Relaxed structures from a DFT study of these cases:
- the reaction O-H* + MoO2Cl2 → O-MoO2Cl* + HCl at a full inhibitor layer of ethanol (bound by EtOH + OH* → C2H5O* + H2O; 3.4 per nm²), less one molecule per cell, on amorphous SiO2 with 4.1 OH per nm²
- MoO2Cl2 adsorbed on a full inhibitor layer of ethanol (bound by EtOH + OH* → C2H5O* + H2O; 3.4 per nm²), less one molecule per cell, on amorphous SiO2 with 4.1 OH per nm²
- the reaction [C2H5O]* + MoO2Cl2 → Cl* + [C2H5O]MoO2Cl at a full inhibitor layer of ethanol (bound by EtOH + OH* → C2H5O* + H2O; 3.4 per nm²), less one molecule per cell, on amorphous SiO2 with 4.1 OH per nm²
- the reaction O-H* + MoO2Cl2 → O-MoO2Cl* + HCl at a full inhibitor layer of ethanol (bound by EtOH + OH* → C2H5O* + H2O; 3.4 per nm²) on amorphous SiO2 with 4.1 OH per nm²
- the reaction [C2H5O]* + MoO2Cl2 → Cl* + [C2H5O]MoO2Cl at a full inhibitor layer of ethanol (bound by EtOH + OH* → C2H5O* + H2O; 3.4 per nm²) on amorphous SiO2 with 4.1 OH per nm²
- MoO2Cl2 adsorbed on a full inhibitor layer of ethanol (bound by EtOH + OH* → C2H5O* + H2O; 3.4 per nm²) on amorphous SiO2 with 4.1 OH per nm²

They can include metastable forms and reference structures, such as a clean host or a free molecule. Learned potentials proposed many of the starting structures, and made any amorphous part.

A slab (C10H32O60Si29), relaxed in r2SCAN+rVV10 with the first 34 atoms held:
131
Lattice="12.0481 0 0 -0.1842 12.0409 0 0 0 27.5" pbc="T T F"
H 6.495 8.504 6
H 1.397 2.37 6.221
H 5.891 4.253 6.189
H 11.44 11.547 6.235
O 0.269 11.591 6.618
O 0.771 2.226 6.933
O 8.161 3.645 7.092
H 10.633 4.226 7.212
Si 6.606 3.958 7.436
Si 6.571 8.685 7.449
Si 0.771 0.764 7.654
O 7.192 10.182 7.743
H 2.94 4.14 7.884
Si 9.444 3.98 8.027
O 5.941 2.668 8.148
O 7.549 7.546 8.092
O 5.076 8.57 8.086
O 2.237 0.405 8.21
O 6.488 5.182 8.481
O 9.145 0.083 8.704
O 11.695 0.874 8.784
O 9.067 5.368 8.81
O 3.884 10.753 8.875
O 9.703 2.679 8.951
Si 7.654 6.183 8.968
Si 7.948 10.878 9
Si 3.326 0.06 9.347
Si 10.2 1.178 9.301
Si 4.285 9.267 9.312
O 8.806 9.659 9.647
O 2.968 8.441 9.835
O 6.863 11.426 10.101
O 5.329 9.28 10.562
O 2.308 11.819 10.685
Si 3.002 4.292 9.332
O 2.986 5.887 9.474
O 4.469 1.165 9.663
Si 5.358 2.519 9.66
O 4.373 3.747 9.988
O 1.795 3.578 10.152
O 7.317 6.458 10.52
Si 2.845 7.024 10.581
O 6.542 2.642 10.769
O 10.34 1.091 10.903
Si 9.197 9.486 11.215
O 1.408 6.806 11.306
O 10.682 10.026 11.475
O 11.74 3.257 11.592
O 4.139 7.026 11.576
Si 1.309 3.307 11.677
O 9.022 7.973 11.731
Si 7.098 11.487 11.715
O 9.05 3.169 11.785
Si 10.455 2.342 11.938
Si 4.982 8.389 11.911
Si 7.601 2.455 11.978
Si 7.692 7.074 11.958
Si 2.014 0.289 12.137
O 7.921 0.876 12.058
O 8.172 10.362 12.098
O 1.983 1.923 12.232
O 0.325 11.828 12.36
O 6.419 7.948 12.512
O 1.722 4.578 12.634
O 5.859 11.301 12.745
Si 1.177 6.117 12.763
Si 11.425 10.605 12.785
O 3.997 9.234 12.874
O 8.031 5.936 13.033
O 0.276 9.362 13.297
O 2.757 11.609 13.261
O 10.728 1.774 13.413
O 11.723 6.097 13.38
O 7.044 2.833 13.457
O 1.941 7.174 13.754
O 10.372 11.218 13.873
Si 3.372 10.267 13.953
Si 1.141 8.483 14.351
Si 5.93 11.346 14.4
Si 10.227 0.668 14.483
H 5.58 6.553 14.496
Si 8.517 5.792 14.579
H 8.155 8.856 14.606
H 11.819 3.741 14.692
O 8.693 1.063 14.791
Si 7.316 1.916 14.781
O 9.155 4.32 14.81
O 6.12 0.842 14.886
H 5.796 4.845 14.903
Si 11.303 6.506 14.931
O 9.722 6.844 14.903
O 2.278 9.5 14.884
O 4.557 10.698 14.947
O 7.215 10.623 15.013
H 0.806 0.073 15.3
H 2.117 4.454 15.304
C 5.908 5.865 15.282
H 6.523 8.682 15.275
C 7.454 9.252 15.343
O 0.057 7.868 15.383
H 8.7 3.849 15.529
O 7.29 6.126 15.577
H 1.807 2.774 15.732
C 0.047 4.009 15.714
O 10.996 0.815 15.896
C 1.526 3.806 15.954
O 11.746 5.373 15.978
O 7.265 2.908 16.068
C 0.21 0.215 16.212
H 4.035 5.924 16.318
H 11.349 10.228 16.318
H 11.496 3.384 16.38
C 5.095 6.065 16.536
C 8.038 9.179 16.733
H 0.746 0.933 16.837
H 8.953 9.772 16.786
H 5.234 7.075 16.928
C -0.166 10.948 16.94
H 1.786 4.027 16.991
H 8.272 8.145 16.982
H 0.801 10.517 17.205
H 5.392 5.352 17.307
H 7.011 1.348 17.427
H 9.427 2.01 17.447
C 7.307 2.402 17.421
H 7.329 9.569 17.467
H 11.307 11.105 17.854
C 8.688 2.588 18.005
H 6.558 2.966 17.979
H 8.973 3.642 17.988
H 8.701 2.25 19.044

A slab (C10Cl2H32MoO62Si29), relaxed in r2SCAN+rVV10 with the first 34 atoms held:
136
Lattice="12.0481 0 0 -0.1842 12.0409 0 0 0 27.5" pbc="T T F"
H 6.495 8.504 6
H 1.397 2.37 6.221
H 5.891 4.253 6.189
H 11.44 11.547 6.235
O 0.269 11.591 6.618
O 0.771 2.226 6.933
O 8.161 3.645 7.092
H 10.633 4.226 7.212
Si 6.606 3.958 7.436
Si 6.571 8.685 7.449
Si 0.771 0.764 7.654
O 7.192 10.182 7.743
H 2.94 4.14 7.884
Si 9.444 3.98 8.027
O 5.941 2.668 8.148
O 7.549 7.546 8.092
O 5.076 8.57 8.086
O 2.237 0.405 8.21
O 6.488 5.182 8.481
O 9.145 0.083 8.704
O 11.695 0.874 8.784
O 9.067 5.368 8.81
O 3.884 10.753 8.875
O 9.703 2.679 8.951
Si 7.654 6.183 8.968
Si 7.948 10.878 9
Si 3.326 0.06 9.347
Si 10.2 1.178 9.301
Si 4.285 9.267 9.312
O 8.806 9.659 9.647
O 2.968 8.441 9.835
O 6.863 11.426 10.101
O 5.329 9.28 10.562
O 2.308 11.819 10.685
Si 3.008 4.294 9.33
O 2.999 5.89 9.463
O 4.47 1.167 9.664
Si 5.363 2.519 9.663
O 4.378 3.748 9.988
O 1.804 3.584 10.157
O 7.297 6.469 10.512
Si 2.853 7.02 10.576
O 6.545 2.651 10.776
O 10.346 1.099 10.904
Si 9.195 9.483 11.216
O 1.421 6.768 11.308
O 10.684 10.009 11.481
O 11.749 3.268 11.588
O 4.14 7.028 11.576
Si 1.318 3.3 11.679
O 9.007 7.97 11.727
Si 7.099 11.489 11.715
O 9.056 3.17 11.796
Si 10.465 2.35 11.94
Si 4.975 8.396 11.915
Si 7.602 2.462 11.991
Si 7.665 7.085 11.951
Si 2.016 0.28 12.139
O 7.914 0.881 12.057
O 8.181 10.371 12.097
O 1.979 1.912 12.232
O 0.336 11.799 12.358
O 6.409 7.967 12.52
O 1.766 4.55 12.654
O 5.86 11.288 12.741
Si 1.23 6.09 12.775
Si 11.422 10.59 12.792
O 3.978 9.244 12.863
O 7.98 5.932 13.016
O 0.253 9.332 13.315
O 2.764 11.619 13.27
O 10.756 1.78 13.411
O 11.782 6.031 13.417
O 7.047 2.836 13.472
O 1.976 7.181 13.736
O 10.384 11.22 13.878
Si 3.377 10.273 13.957
Si 1.164 8.473 14.34
Si 5.934 11.35 14.396
Si 10.248 0.677 14.481
Si 8.465 5.866 14.562
H 8.033 8.834 14.591
H 4.045 3.717 14.652
O 8.709 1.054 14.768
Si 7.334 1.907 14.787
O 8.988 4.365 14.826
O 9.723 6.895 14.764
O 6.117 0.851 14.856
Si 11.273 6.523 14.895
O 2.277 9.505 14.881
O 4.563 10.701 14.946
O 7.226 10.659 15.022
H 0.84 0.217 15.189
H 3.533 2.181 15.355
O 0.107 7.807 15.384
C 7.486 9.307 15.407
H 1.671 3.783 15.453
H 6.032 4.821 15.492
H 6.544 8.773 15.549
C 3.746 3.228 15.58
H 8.638 3.932 15.622
O 7.361 6.411 15.59
H 5.331 6.412 15.825
O 11.02 0.831 15.89
C 6.175 5.753 16.041
C 0.304 0.367 16.136
O 7.3 2.81 16.141
C 2.507 3.871 16.149
H 4.578 3.257 16.284
Cl 11.53 5.07 16.301
O 2.701 5.284 16.361
H 11.649 10.332 16.406
H 9.236 9.875 16.51
H 0.82 1.167 16.674
C 8.309 9.32 16.672
C 0.102 11.135 16.949
H 8.556 8.3 16.964
H 2.211 3.409 17.097
H 1.12 10.811 17.172
H 7.152 1.075 17.294
C 7.361 2.141 17.427
H 9.504 1.908 17.456
C 6.312 5.499 17.524
H 7.757 9.795 17.484
O 3.943 7.524 17.637
H 7.225 4.935 17.719
H 5.47 4.924 17.913
Mo 2.78 6.327 17.893
H 11.618 11.293 17.888
H 6.56 2.568 18.033
C 8.714 2.352 18.063
H 6.359 6.441 18.07
H 8.922 3.416 18.192
Cl 0.88 7.368 18.562
H 8.733 1.885 19.05
O 3.292 5.334 19.157

A slab (C8ClH27O59Si29), relaxed in r2SCAN+rVV10 with the first 34 atoms held:
124
Lattice="12.0481 0 0 -0.1842 12.0409 0 0 0 27.5" pbc="T T F"
H 6.495 8.504 6
H 1.397 2.37 6.221
H 5.891 4.253 6.189
H 11.44 11.547 6.235
O 0.269 11.591 6.618
O 0.771 2.226 6.933
O 8.161 3.645 7.092
H 10.633 4.226 7.212
Si 6.606 3.958 7.436
Si 6.571 8.685 7.449
Si 0.771 0.764 7.654
O 7.192 10.182 7.743
H 2.94 4.14 7.884
Si 9.444 3.98 8.027
O 5.941 2.668 8.148
O 7.549 7.546 8.092
O 5.076 8.57 8.086
O 2.237 0.405 8.21
O 6.488 5.182 8.481
O 9.145 0.083 8.704
O 11.695 0.874 8.784
O 9.067 5.368 8.81
O 3.884 10.753 8.875
O 9.703 2.679 8.951
Si 7.654 6.183 8.968
Si 7.948 10.878 9
Si 3.326 0.06 9.347
Si 10.2 1.178 9.301
Si 4.285 9.267 9.312
O 8.806 9.659 9.647
O 2.968 8.441 9.835
O 6.863 11.426 10.101
O 5.329 9.28 10.562
O 2.308 11.819 10.685
Si 3.002 4.294 9.332
O 2.992 5.89 9.468
O 4.468 1.165 9.662
Si 5.357 2.519 9.659
O 4.374 3.747 9.988
O 1.797 3.589 10.159
O 7.314 6.462 10.518
Si 2.85 7.022 10.578
O 6.541 2.641 10.768
O 10.338 1.095 10.903
Si 9.197 9.489 11.217
O 1.414 6.797 11.306
O 10.678 10.031 11.487
O 11.736 3.263 11.58
O 4.142 7.024 11.575
Si 1.303 3.307 11.68
O 9.022 7.975 11.731
Si 7.096 11.487 11.715
O 9.044 3.17 11.787
Si 10.453 2.349 11.938
Si 4.982 8.389 11.911
Si 7.596 2.453 11.981
Si 7.689 7.078 11.955
Si 2.014 0.288 12.137
O 7.919 0.875 12.057
O 8.169 10.361 12.099
O 1.979 1.922 12.227
O 0.329 11.822 12.362
O 6.418 7.949 12.514
O 1.714 4.571 12.649
O 5.859 11.296 12.746
Si 1.186 6.112 12.764
Si 11.418 10.613 12.798
O 3.993 9.232 12.87
O 8.033 5.938 13.025
O 0.258 9.359 13.314
O 2.762 11.609 13.26
O 10.733 1.783 13.411
O 11.72 6.112 13.371
O 7.025 2.826 13.455
O 1.94 7.175 13.753
O 10.377 11.235 13.889
Si 3.375 10.269 13.951
Si 1.145 8.485 14.348
Si 5.933 11.34 14.402
Si 10.227 0.692 14.49
H 8.032 8.797 14.549
Si 8.501 5.762 14.568
H 5.542 6.595 14.588
O 8.687 1.065 14.786
Si 7.309 1.916 14.783
O 9.13 4.284 14.752
H 5.815 4.86 14.8
O 6.119 0.834 14.888
Si 11.298 6.513 14.908
O 9.719 6.8 14.926
O 2.28 9.5 14.881
O 4.561 10.689 14.947
O 7.219 10.615 15.012
H 0.819 0.327 15.172
C 5.906 5.835 15.286
O 0.066 7.849 15.386
C 7.468 9.254 15.365
H 8.761 3.827 15.525
H 6.521 8.716 15.472
O 7.289 6.111 15.575
O 10.985 0.858 15.905
C 0.294 0.457 16.128
O 7.261 2.896 16.078
Cl 11.868 5.032 16.182
H 4.061 5.708 16.363
H 11.713 10.408 16.41
H 9.21 9.749 16.513
C 5.12 5.87 16.572
C 8.262 9.224 16.648
H 0.785 1.28 16.653
H 8.47 8.193 16.931
C 0.156 11.225 16.941
H 5.232 6.838 17.064
H 1.19 10.935 17.136
H 5.466 5.091 17.253
H 7.291 1.27 17.39
H 9.551 2.341 17.408
C 7.396 2.36 17.414
H 7.707 9.709 17.453
H 11.692 11.367 17.894
H 6.566 2.766 17.996
C 8.731 2.765 17.992
H 8.827 3.853 18.007
H 8.822 2.402 19.018

A molecule (C2ClH5MoO3), relaxed in r2SCAN+rVV10:
12
C2ClH5MoO3
C -0.678 -0.921 -1.39
C -0.906 -0.628 0.073
O 0.349 -0.403 0.732
H -0.225 -0.063 -1.888
H -1.632 -1.135 -1.875
H -0.025 -1.785 -1.511
H -1.547 0.248 0.209
H -1.364 -1.476 0.587
Mo 1.301 1.148 1.064
O 0.672 2.382 0.101
O 2.917 0.912 0.645
Cl 1.138 1.721 3.253

A slab (C8Cl2H28MoO62Si29), relaxed in r2SCAN+rVV10 with the first 34 atoms held:
130
Lattice="12.0481 0 0 -0.1842 12.0409 0 0 0 27.5" pbc="T T F"
H 6.495 8.504 6
H 1.397 2.37 6.221
H 5.891 4.253 6.189
H 11.44 11.547 6.235
O 0.269 11.591 6.618
O 0.771 2.226 6.933
O 8.161 3.645 7.092
H 10.633 4.226 7.212
Si 6.606 3.958 7.436
Si 6.571 8.685 7.449
Si 0.771 0.764 7.654
O 7.192 10.182 7.743
H 2.94 4.14 7.884
Si 9.444 3.98 8.027
O 5.941 2.668 8.148
O 7.549 7.546 8.092
O 5.076 8.57 8.086
O 2.237 0.405 8.21
O 6.488 5.182 8.481
O 9.145 0.083 8.704
O 11.695 0.874 8.784
O 9.067 5.368 8.81
O 3.884 10.753 8.875
O 9.703 2.679 8.951
Si 7.654 6.183 8.968
Si 7.948 10.878 9
Si 3.326 0.06 9.347
Si 10.2 1.178 9.301
Si 4.285 9.267 9.312
O 8.806 9.659 9.647
O 2.968 8.441 9.835
O 6.863 11.426 10.101
O 5.329 9.28 10.562
O 2.308 11.819 10.685
Si 3.019 4.298 9.329
O 3.036 5.894 9.46
O 4.467 1.162 9.657
Si 5.359 2.511 9.658
O 4.384 3.742 9.991
O 1.807 3.607 10.154
O 7.302 6.46 10.514
Si 2.86 7.022 10.57
O 6.535 2.606 10.774
O 10.34 1.099 10.902
Si 9.188 9.472 11.219
O 1.41 6.786 11.261
O 11.726 3.288 11.535
O 10.663 10.021 11.509
O 4.132 7.04 11.589
O 9.029 3.178 11.736
Si 1.294 3.321 11.667
O 9.016 7.953 11.73
Si 7.102 11.481 11.717
Si 10.445 2.377 11.905
Si 4.981 8.402 11.925
Si 7.601 2.438 11.978
Si 7.676 7.068 11.955
Si 1.99 0.289 12.13
O 7.939 0.863 12.083
O 8.157 10.342 12.091
O 1.949 1.926 12.215
O 0.302 11.826 12.343
O 6.416 7.945 12.517
O 1.69 4.583 12.645
Si 1.161 6.129 12.724
O 5.864 11.298 12.748
Si 11.375 10.644 12.818
O 4.007 9.251 12.896
O 7.98 5.894 13.008
O 11.689 6.15 13.301
O 2.72 11.603 13.257
O 10.72 1.857 13.394
O 0.186 9.397 13.399
O 7.061 2.832 13.456
O 1.907 7.206 13.708
H 5.284 5.701 13.834
O 10.329 11.315 13.874
Si 3.358 10.285 13.967
Si 1.113 8.488 14.362
Si 5.935 11.333 14.396
Si 10.257 0.775 14.501
Si 8.572 5.598 14.48
O 9.268 4.136 14.573
Si 7.332 1.966 14.82
O 6.211 0.813 14.916
O 8.741 1.166 14.91
C 5.056 5.947 14.873
Si 11.273 6.485 14.858
H 4.25 6.685 14.874
O 9.677 6.74 14.851
O 2.268 9.488 14.888
O 7.159 10.414 14.901
H 0.975 1.356 15.038
O 4.524 10.771 14.955
H 10.082 4.085 15.098
H 6.596 7.444 15.109
H 4.697 5.045 15.372
O 0.069 7.78 15.402
H 0.518 11.702 15.488
O 7.358 5.558 15.561
C 6.262 6.513 15.579
C 0.52 0.7 15.792
O 11.152 0.941 15.836
O 11.568 5.18 15.774
H 1.901 3.928 15.892
H 2.197 5.675 15.917
H 9.561 9.857 15.895
H 7.154 3.924 15.963
O 7.026 2.949 16.101
H 8.519 8.463 16.184
O 4.296 2.604 16.287
C 7.512 10.366 16.301
C 1.816 4.833 16.497
C 8.722 9.488 16.487
H 6.054 6.708 16.631
H 7.718 11.382 16.649
C 0.389 5.074 16.922
H 6.657 9.982 16.869
H 2.201 0.775 17.11
C 1.125 0.955 17.148
H 2.452 4.714 17.377
H 0.967 1.99 17.454
H 0.002 4.241 17.51
H 0.301 5.985 17.519
H 9.012 9.487 17.54
Mo 5.267 2.791 17.652
O 5.675 4.419 17.826
H 0.683 0.299 17.899
Cl 6.657 1.106 18.389
Cl 3.75 2.515 19.322

A slab (C8Cl2H28MoO62Si29), relaxed in r2SCAN+rVV10 with the first 34 atoms held:
130
Lattice="12.0481 0 0 -0.1842 12.0409 0 0 0 27.5" pbc="T T F"
H 6.495 8.504 6
H 1.397 2.37 6.221
H 5.891 4.253 6.189
H 11.44 11.547 6.235
O 0.269 11.591 6.618
O 0.771 2.226 6.933
O 8.161 3.645 7.092
H 10.633 4.226 7.212
Si 6.606 3.958 7.436
Si 6.571 8.685 7.449
Si 0.771 0.764 7.654
O 7.192 10.182 7.743
H 2.94 4.14 7.884
Si 9.444 3.98 8.027
O 5.941 2.668 8.148
O 7.549 7.546 8.092
O 5.076 8.57 8.086
O 2.237 0.405 8.21
O 6.488 5.182 8.481
O 9.145 0.083 8.704
O 11.695 0.874 8.784
O 9.067 5.368 8.81
O 3.884 10.753 8.875
O 9.703 2.679 8.951
Si 7.654 6.183 8.968
Si 7.948 10.878 9
Si 3.326 0.06 9.347
Si 10.2 1.178 9.301
Si 4.285 9.267 9.312
O 8.806 9.659 9.647
O 2.968 8.441 9.835
O 6.863 11.426 10.101
O 5.329 9.28 10.562
O 2.308 11.819 10.685
Si 3.015 4.298 9.329
O 3.029 5.894 9.459
O 4.468 1.163 9.658
Si 5.357 2.513 9.657
O 4.38 3.744 9.99
O 1.804 3.607 10.155
O 7.305 6.459 10.515
Si 2.857 7.022 10.57
O 6.539 2.617 10.765
O 10.338 1.096 10.904
Si 9.188 9.477 11.221
O 1.407 6.789 11.262
O 11.727 3.282 11.538
O 10.66 10.03 11.521
O 4.132 7.037 11.586
O 9.033 3.175 11.743
Si 1.294 3.319 11.668
O 9.017 7.958 11.731
Si 7.099 11.482 11.716
Si 10.448 2.371 11.911
Si 4.981 8.399 11.922
Si 7.598 2.445 11.971
Si 7.679 7.07 11.955
Si 1.993 0.29 12.131
O 7.925 0.867 12.081
O 8.16 10.349 12.093
O 1.954 1.925 12.215
O 0.306 11.826 12.351
O 6.417 7.944 12.515
O 1.685 4.585 12.644
Si 1.153 6.129 12.724
O 5.859 11.287 12.742
Si 11.376 10.649 12.83
O 4.005 9.244 12.895
O 7.985 5.896 13.01
O 11.681 6.15 13.303
O 2.723 11.598 13.256
O 10.73 1.852 13.401
O 7.045 2.847 13.443
O 0.178 9.398 13.413
H 5.355 5.569 13.715
O 1.899 7.205 13.707
O 10.345 11.322 13.903
Si 3.359 10.278 13.965
Si 1.109 8.486 14.368
Si 5.933 11.329 14.389
Si 10.25 0.786 14.515
Si 8.559 5.595 14.489
O 9.247 4.13 14.595
C 5.049 5.831 14.729
H 4.221 6.54 14.657
Si 7.314 1.974 14.8
O 6.201 0.814 14.891
O 8.724 1.181 14.881
Si 11.265 6.479 14.862
O 9.669 6.732 14.863
O 2.27 9.482 14.887
O 7.163 10.42 14.894
H 6.502 7.398 15.048
O 4.526 10.764 14.954
H 0.873 0.381 15.114
H 10.068 4.083 15.11
H 4.685 4.93 15.223
O 0.064 7.773 15.406
C 6.185 6.454 15.501
O 7.327 5.554 15.552
H 1.863 3.858 15.848
O 11.556 5.175 15.78
H 2.196 5.597 15.815
H 9.482 9.565 15.757
O 11.073 0.971 15.887
O 4.257 2.597 16.032
H 7.12 3.917 15.966
C 0.381 0.546 16.081
O 6.986 2.94 16.09
H 8.295 8.372 16.292
C 7.579 10.406 16.276
C 1.817 4.779 16.431
H 11.765 10.516 16.439
H 5.909 6.641 16.538
C 8.667 9.381 16.458
H 7.938 11.403 16.543
H 0.906 1.37 16.571
C 0.412 5.06 16.899
H 6.715 10.181 16.911
C 0.242 11.339 16.93
H 1.276 11.037 17.104
H 2.479 4.673 17.292
Mo 5.11 2.704 17.48
H 0.026 4.244 17.511
H 0.366 5.982 17.485
H 9.062 9.439 17.474
O 5.477 4.323 17.78
H 11.812 11.522 17.894
Cl 6.466 1.013 18.272
Cl 3.445 2.297 18.983

A slab (C8H28O60Si29), relaxed in r2SCAN+rVV10 with the first 34 atoms held:
125
Lattice="12.0481 0 0 -0.1842 12.0409 0 0 0 25" pbc="T T F"
H 6.495 8.504 6
H 1.397 2.37 6.221
H 5.891 4.253 6.189
H 11.44 11.547 6.235
O 0.269 11.591 6.618
O 0.771 2.226 6.933
O 8.161 3.645 7.092
H 10.633 4.226 7.212
Si 6.606 3.958 7.436
Si 6.571 8.685 7.449
Si 0.771 0.764 7.654
O 7.192 10.182 7.744
H 2.94 4.14 7.884
Si 9.444 3.98 8.027
O 5.941 2.668 8.148
O 7.549 7.546 8.092
O 5.076 8.57 8.086
O 2.237 0.405 8.21
O 6.488 5.182 8.481
O 9.145 0.083 8.704
O 11.695 0.874 8.784
O 9.067 5.368 8.81
O 3.884 10.753 8.875
O 9.703 2.679 8.951
Si 7.654 6.183 8.968
Si 7.948 10.878 9.001
Si 3.326 0.06 9.347
Si 10.2 1.178 9.301
Si 4.285 9.267 9.312
O 8.806 9.659 9.647
O 2.968 8.441 9.835
O 6.863 11.426 10.101
O 5.329 9.28 10.562
O 2.308 11.819 10.685
Si 3.012 4.292 9.329
O 3.014 5.887 9.471
O 4.468 1.163 9.658
Si 5.361 2.512 9.661
O 4.378 3.741 9.991
O 1.798 3.587 10.144
O 7.303 6.456 10.517
Si 2.853 7.024 10.573
O 6.535 2.615 10.776
O 10.345 1.099 10.903
Si 9.19 9.471 11.217
O 1.402 6.805 11.27
O 10.674 10.004 11.497
O 11.723 3.286 11.553
O 4.128 7.039 11.59
O 9.03 3.175 11.75
Si 1.29 3.315 11.66
O 9.013 7.954 11.731
Si 7.108 11.486 11.716
Si 10.442 2.37 11.917
Si 4.978 8.402 11.921
Si 7.595 2.443 11.99
Si 7.673 7.07 11.957
Si 1.992 0.288 12.129
O 7.94 0.868 12.069
O 8.167 10.348 12.091
O 1.946 1.924 12.221
O 0.31 11.812 12.349
O 6.41 7.946 12.518
O 1.703 4.587 12.621
Si 1.17 6.129 12.726
Si 11.384 10.623 12.807
O 5.872 11.298 12.751
O 4.002 9.253 12.888
O 7.975 5.914 13.03
O 11.713 6.135 13.337
O 2.728 11.612 13.259
O 10.725 1.833 13.403
O 0.199 9.376 13.388
O 7.049 2.832 13.461
O 1.929 7.194 13.716
O 10.329 11.283 13.857
H 5.202 5.774 14.014
Si 3.365 10.289 13.961
Si 1.133 8.482 14.358
Si 5.932 11.361 14.398
Si 10.226 0.739 14.484
Si 8.577 5.634 14.502
O 9.275 4.174 14.568
Si 7.319 1.985 14.849
O 6.174 0.838 14.914
O 8.709 1.121 14.861
Si 11.285 6.497 14.886
O 9.696 6.772 14.861
O 2.278 9.492 14.885
O 7.157 10.452 14.93
O 4.529 10.767 14.953
H 10.047 4.1 15.149
C 5.061 6.058 15.059
H 4.258 6.798 15.103
H 6.642 7.529 15.1
H 1.008 0.925 15.187
H 2.162 4.826 15.251
O 0.101 7.784 15.414
H 1.278 3.313 15.502
H 4.75 5.172 15.616
O 7.387 5.645 15.606
C 6.33 6.63 15.642
H 0.238 11.373 15.695
O 11.09 0.87 15.849
C 0.391 0.403 15.931
O 11.527 5.226 15.865
C 1.682 4.196 16.002
O 7.115 2.902 16.148
H 7.208 3.865 16.061
H 9.565 10.163 16.063
H 8.687 8.637 16.158
C 7.443 10.388 16.339
C 8.74 9.649 16.557
H 2.452 3.873 16.706
C 0.588 4.938 16.732
H 6.199 6.9 16.692
H 7.507 11.404 16.743
H 6.614 9.876 16.842
H 0.959 5.875 17.158
C 0.923 0.643 17.322
H 1.954 0.291 17.39
H 0.18 4.333 17.544
H 0.901 1.706 17.564
H 8.956 9.592 17.626
H 0.319 0.109 18.056

A slab (C8H28O60Si29), relaxed in r2SCAN+rVV10 with the first 34 atoms held:
125
Lattice="12.0481 0 0 -0.1842 12.0409 0 0 0 25" pbc="T T F"
H 6.495 8.504 6
H 1.397 2.37 6.221
H 5.891 4.253 6.189
H 11.44 11.547 6.235
O 0.269 11.591 6.618
O 0.771 2.226 6.933
O 8.161 3.645 7.092
H 10.633 4.226 7.212
Si 6.606 3.958 7.436
Si 6.571 8.685 7.449
Si 0.771 0.764 7.654
O 7.192 10.182 7.744
H 2.94 4.14 7.884
Si 9.444 3.98 8.027
O 5.941 2.668 8.148
O 7.549 7.546 8.092
O 5.076 8.57 8.086
O 2.237 0.405 8.21
O 6.488 5.182 8.481
O 9.145 0.083 8.704
O 11.695 0.874 8.784
O 9.067 5.368 8.81
O 3.884 10.753 8.875
O 9.703 2.679 8.951
Si 7.654 6.183 8.968
Si 7.948 10.878 9.001
Si 3.326 0.06 9.347
Si 10.2 1.178 9.301
Si 4.285 9.267 9.312
O 8.806 9.659 9.647
O 2.968 8.441 9.835
O 6.863 11.426 10.101
O 5.329 9.28 10.562
O 2.308 11.819 10.685
Si 3.014 4.295 9.33
O 3.023 5.892 9.465
O 4.468 1.163 9.657
Si 5.362 2.512 9.662
O 4.379 3.741 9.99
O 1.799 3.601 10.151
O 7.304 6.458 10.517
Si 2.859 7.023 10.572
O 6.535 2.616 10.779
O 10.344 1.1 10.903
Si 9.188 9.469 11.217
O 1.41 6.796 11.273
O 10.672 10.004 11.491
O 11.723 3.288 11.553
O 4.132 7.04 11.59
Si 1.29 3.318 11.664
O 9.012 7.952 11.731
Si 7.106 11.485 11.717
O 9.031 3.175 11.753
Si 10.443 2.369 11.919
Si 4.978 8.404 11.923
Si 7.596 2.442 11.992
Si 7.672 7.07 11.959
Si 1.988 0.29 12.127
O 7.94 0.866 12.067
O 8.165 10.347 12.091
O 1.947 1.925 12.217
O 0.303 11.818 12.328
O 6.411 7.949 12.519
O 1.7 4.581 12.639
Si 1.172 6.128 12.732
Si 11.387 10.624 12.797
O 5.87 11.298 12.75
O 3.997 9.254 12.887
O 7.969 5.912 13.03
O 11.709 6.138 13.329
O 2.717 11.608 13.258
O 10.731 1.832 13.402
O 0.216 9.381 13.364
O 7.052 2.828 13.465
O 1.927 7.194 13.721
O 10.341 11.28 13.858
H 5.208 5.7 13.967
Si 3.36 10.289 13.962
Si 1.127 8.486 14.354
Si 5.929 11.357 14.398
Si 10.238 0.736 14.487
Si 8.559 5.625 14.506
O 9.266 4.169 14.573
O 6.18 0.833 14.914
O 8.716 1.108 14.852
Si 7.329 1.977 14.852
Si 11.267 6.501 14.875
O 9.679 6.762 14.877
O 2.272 9.493 14.887
O 7.148 10.439 14.928
C 5.034 5.975 15.009
H 4.212 6.696 15.035
O 4.522 10.772 14.951
H 6.57 7.492 15.096
H 0.538 11.944 15.065
H 10.041 4.122 15.154
H 1.047 4.013 15.281
O 0.076 7.797 15.394
H 4.731 5.078 15.554
O 7.362 5.629 15.602
C 6.273 6.579 15.624
O 11.096 0.873 15.852
O 11.522 5.227 15.852
C 0.414 0.457 15.96
H 1.038 1.355 16.009
H 9.544 10.058 16.007
H 7.214 3.851 16.07
C 0.764 4.645 16.129
O 7.135 2.887 16.155
H 1.508 5.444 16.223
H 8.609 8.575 16.197
C 7.445 10.385 16.336
C 8.715 9.601 16.549
H 6.113 6.835 16.674
H 7.553 11.405 16.722
H 6.603 9.914 16.856
H 11.854 10.735 17.117
C 0.414 11.64 17.187
H 11.95 3.07 17.306
H 1.461 11.345 17.284
C 0.668 3.841 17.402
H 1.624 3.358 17.61
H 8.964 9.58 17.612
H 0.301 0.145 18.083
H 0.413 4.485 18.244
